Relaxed structures: GaAs0.5Sb0.5/AlAs0.5625Sb0.4375 on InP(001)

Each layer is strained to the substrate's lattice, and an alloy is one quasirandom cell.

A superlattice of the two layers (Al24As29Ga24Sb19), relaxed in r2SCAN:
96
Lattice="8.3226 0 0 0 8.3226 0 0 0 35.2344" pbc="T T T"
Ga 8.31 0.036 0.722
Ga 8.271 4.129 0.698
Ga 4.169 0.076 0.803
Ga 4.233 4.083 0.788
As 2.051 0.04 2.161
As 6.268 0.029 2.159
As 6.28 4.131 2.17
Sb 2.06 4.141 2.252
Ga 6.312 6.248 3.513
Ga 6.273 2.071 3.603
Ga 1.99 6.377 3.628
Ga 2.06 1.964 3.718
As 4.2 2.031 5.032
As 8.279 6.285 5.024
As 8.292 2.044 5.064
Sb 4.186 6.275 5.077
Ga 8.316 4.169 6.376
Ga 8.228 0 6.488
Ga 4.163 4.032 6.473
Ga 4.275 0.114 6.588
Sb 2.058 0.034 8.033
As 6.283 0.044 8.011
Sb 2.047 4.121 8.021
Sb 6.272 4.134 8.017
Ga 6.244 6.365 9.439
Ga 6.347 1.972 9.552
Ga 2.088 6.238 9.562
Ga 1.963 2.077 9.675
Sb 4.197 2.043 11.098
As 8.274 2.031 11.099
Sb 4.209 6.285 11.094
Sb 8.283 6.272 11.084
Ga 8.2 4.048 12.512
Ga 8.319 0.094 12.649
Ga 4.308 4.163 12.619
Ga 4.161 0.005 12.753
Sb 2.058 4.138 13.983
As 2.047 0.037 14.1
As 6.275 0.027 14.094
As 6.29 4.131 14.083
Ga 6.356 6.246 15.445
Ga 6.245 2.074 15.531
Ga 1.961 6.298 15.469
Ga 2.089 2.042 15.563
As 0.004 2.089 16.929
Sb 4.159 6.233 16.916
As 4.165 2.088 16.96
As 8.321 6.235 16.961
Al 0.064 0.026 18.291
Al 4.078 0.091 18.395
Al -0.001 4.13 18.356
Al 4.168 4.071 18.455
As 2.037 0.033 19.785
As 2.05 4.129 19.777
As 6.278 4.119 19.829
Sb 6.268 0.021 19.861
Al 2.003 6.236 21.123
Al 2.048 2.089 21.219
Al 6.347 6.125 21.287
Al 6.262 2.176 21.38
As 0.055 2.099 22.701
As 4.097 2.102 22.666
As 0.073 6.222 22.675
Sb 4.116 6.226 22.716
Al 0.098 0.001 24.065
Al 0.115 4.16 24.088
Al 4.049 0.131 24.171
Al 4.032 4.036 24.197
As 2.038 0.039 25.621
Sb 6.27 0.044 25.626
As 2.035 4.123 25.627
Sb 6.269 4.121 25.63
Al 2.069 6.227 26.96
Al 1.976 2.098 27.078
Al 6.234 6.246 27.178
Al 6.375 2.081 27.298
As 0.085 2.108 28.686
Sb 4.108 2.099 28.678
Sb 0.064 6.226 28.682
Sb 4.081 6.216 28.68
Al 0.136 0.119 30.137
Al 0.036 4.053 30.231
Al 4.133 4.154 30.341
Al 4.006 8.321 30.252
Sb 6.27 0.025 31.614
As 2.031 0.035 31.728
As 2.045 4.128 31.715
As 6.28 4.116 31.655
Al 1.953 6.233 33.059
Al 6.378 6.151 33.07
Al 2.08 2.092 33.162
Al 6.231 2.149 33.177
As 8.314 2.087 34.527
Sb 4.169 6.236 34.522
As 4.162 2.088 34.568
As -0.001 6.234 34.571
